Relaxed structures: Ti4MoC4N

In Ti4MoC4N, one Mo atom in 4 was replaced by Ru, W or Bi. All runs used one cell of 40 atoms, in which the atoms and the lattice relaxed.

Ru substituting for Mo in Ti4MoC4N (R-3m), 1 in 4, relaxed in r2SCAN:
{"group": "C2", "cell": {"a": 10.535, "b": 6.087, "c": 12.973, "beta": 105.78}, "sites": [["C", "4c", 0.0491, 0.2549, 0.8932], ["C", "4c", 0.0513, 0.7531, 0.9035], ["C", "4c", 0.1001, 0.5014, 0.3023], ["C", "4c", 0.1006, 0.9995, 0.3022], ["C", "4c", 0.1491, 0.7499, 0.6977], ["C", "4c", 0.1496, 0.2511, 0.6974], ["C", "4c", 0.2003, 0.9978, 0.1013], ["C", "4c", 0.2004, 0.4969, 0.1016], ["Mo", "2a", 0, 0.4841, 0], ["Mo", "4c", 0.2396, 0.2401, 0.0024], ["N", "2b", 0, 0.0008, 0.5], ["N", "2b", 0, 0.5003, 0.5], ["N", "4c", 0.2499, 0.2505, 0.5], ["Ru", "2a", 0, 0.0305, 0], ["Ti", "4c", 0.0503, 0.2499, 0.4011], ["Ti", "4c", 0.0506, 0.752, 0.4], ["Ti", "4c", 0.0985, 0.4993, 0.7943], ["Ti", "4c", 0.1, 0.9986, 0.8001], ["Ti", "4c", 0.1491, 0.7512, 0.1976], ["Ti", "4c", 0.1496, 0.2518, 0.203], ["Ti", "4c", 0.1996, 0.002, 0.5988], ["Ti", "4c", 0.2005, 0.5005, 0.5997]]}

Ru substituting for Mo in Ti4MoC4N (R-3m), 1 in 4, relaxed in PBEsol:
{"group": "C2", "cell": {"a": 10.456, "b": 6.043, "c": 12.876, "beta": 105.77}, "sites": [["C", "4c", 0.0491, 0.2551, 0.8932], ["C", "4c", 0.0509, 0.7542, 0.9041], ["C", "4c", 0.1001, 0.5013, 0.3022], ["C", "4c", 0.1004, 0.9994, 0.3019], ["C", "4c", 0.1492, 0.7499, 0.698], ["C", "4c", 0.1497, 0.2507, 0.6976], ["C", "4c", 0.2, 0.9969, 0.1012], ["C", "4c", 0.2006, 0.497, 0.1018], ["Mo", "2a", 0, 0.487, 0], ["Mo", "4c", 0.2411, 0.2408, 0.0014], ["N", "2b", 0, 0.0005, 0.5], ["N", "2b", 0, 0.5004, 0.5], ["N", "4c", 0.25, 0.2504, 0.5], ["Ru", "2a", 0, 0.0312, 0], ["Ti", "4c", 0.0504, 0.2499, 0.4014], ["Ti", "4c", 0.0506, 0.7516, 0.4006], ["Ti", "4c", 0.0988, 0.4989, 0.7948], ["Ti", "4c", 0.0999, 0.9987, 0.7993], ["Ti", "4c", 0.1496, 0.7506, 0.199], ["Ti", "4c", 0.1499, 0.2515, 0.2028], ["Ti", "4c", 0.1995, 0.0017, 0.5983], ["Ti", "4c", 0.2003, 0.5005, 0.5991]]}

W substituting for Mo in Ti4MoC4N (R-3m), 1 in 4, relaxed in r2SCAN:
{"group": "R-3m", "cell": {"a": 6.091, "c": 37.421}, "sites": [["C", "6c", 0, 0, 0.101], ["C", "6c", 0, 0, 0.2994], ["C", "18h", 0.0001, 0.5, 0.1009], ["C", "18h", 0.0022, 0.5011, 0.7005], ["Mo", "9e", 0, 0.5, 0], ["N", "3b", 0, 0, 0.5], ["N", "9d", 0, 0.5, 0.5], ["Ti", "6c", 0, 0, 0.1999], ["Ti", "6c", 0, 0, 0.4003], ["Ti", "18h", 0.0002, 0.5001, 0.1999], ["Ti", "18h", 0.0003, 0.5001, 0.4006], ["W", "3a", 0, 0, 0]]}

W substituting for Mo in Ti4MoC4N (R-3m), 1 in 4, relaxed in PBEsol:
{"group": "R-3m", "cell": {"a": 6.047, "c": 37.164}, "sites": [["C", "6c", 0, 0, 0.1009], ["C", "6c", 0, 0, 0.2994], ["C", "18h", 0.0001, 0.5, 0.1009], ["C", "18h", 0.0016, 0.5008, 0.7006], ["Mo", "9e", 0, 0.5, 0], ["N", "3b", 0, 0, 0.5], ["N", "9d", 0, 0.5, 0.5], ["Ti", "6c", 0, 0, 0.1997], ["Ti", "6c", 0, 0, 0.4005], ["Ti", "18h", 0.0002, 0.5001, 0.1997], ["Ti", "18h", 0.0002, 0.5001, 0.4008], ["W", "3a", 0, 0, 0]]}

W substituting for Mo in Ti4MoC4N (R-3m), 1 in 4, relaxed in HSE06:
{"group": "R-3m", "cell": {"a": 6.056, "c": 37.176}, "sites": [["C", "6c", 0, 0, 0.101], ["C", "6c", 0, 0, 0.2994], ["C", "18h", 0, 0.5, 0.1009], ["C", "18h", 0.0019, 0.501, 0.7006], ["Mo", "9e", 0, 0.5, 0], ["N", "3b", 0, 0, 0.5], ["N", "9d", 0, 0.5, 0.5], ["Ti", "6c", 0, 0, 0.1999], ["Ti", "6c", 0, 0, 0.4], ["Ti", "18h", 0.0002, 0.5001, 0.2], ["Ti", "18h", 0.0003, 0.5002, 0.4004], ["W", "3a", 0, 0, 0]]}

Bi substituting for Mo in Ti4MoC4N (R-3m), 1 in 4, relaxed in r2SCAN:
{"group": "R-3m", "cell": {"a": 6.17, "c": 37.581}, "sites": [["Bi", "3a", 0, 0, 0], ["C", "6c", 0, 0, 0.1013], ["C", "6c", 0, 0, 0.2993], ["C", "18h", 0.0003, 0.5002, 0.8983], ["C", "18h", 0.0164, 0.5082, 0.2979], ["Mo", "9e", 0, 0.5, 0], ["N", "3b", 0, 0, 0.5], ["N", "9d", 0, 0.5, 0.5], ["Ti", "6c", 0, 0, 0.1994], ["Ti", "6c", 0, 0, 0.4029], ["Ti", "18h", 0.0012, 0.5006, 0.8004], ["Ti", "18h", 0.0047, 0.5023, 0.4016]]}

Bi substituting for Mo in Ti4MoC4N (R-3m), 1 in 4, relaxed in PBEsol:
{"group": "R-3m", "cell": {"a": 6.127, "c": 37.289}, "sites": [["Bi", "3a", 0, 0, 0], ["C", "6c", 0, 0, 0.1012], ["C", "6c", 0, 0, 0.2992], ["C", "18h", 0.0005, 0.5003, 0.8983], ["C", "18h", 0.0176, 0.5088, 0.2978], ["Mo", "9e", 0, 0.5, 0], ["N", "3b", 0, 0, 0.5], ["N", "9d", 0, 0.5, 0.5], ["Ti", "6c", 0, 0, 0.1993], ["Ti", "6c", 0, 0, 0.4032], ["Ti", "18h", 0.0013, 0.5007, 0.8007], ["Ti", "18h", 0.0046, 0.5023, 0.4018]]}

Bi substituting for Mo in Ti4MoC4N (R-3m), 1 in 4, relaxed in HSE06:
{"group": "R-3m", "cell": {"a": 6.132, "c": 37.351}, "sites": [["Bi", "3a", 0, 0, 0], ["C", "6c", 0, 0, 0.1014], ["C", "6c", 0, 0, 0.2993], ["C", "18h", 0, 0.5, 0.8984], ["C", "18h", 0.0156, 0.5078, 0.2979], ["Mo", "9e", 0, 0.5, 0], ["N", "3b", 0, 0, 0.5], ["N", "9d", 0, 0.5, 0.5], ["Ti", "6c", 0, 0, 0.1994], ["Ti", "6c", 0, 0, 0.4028], ["Ti", "18h", 0.0014, 0.5007, 0.8003], ["Ti", "18h", 0.0049, 0.5024, 0.4014]]}
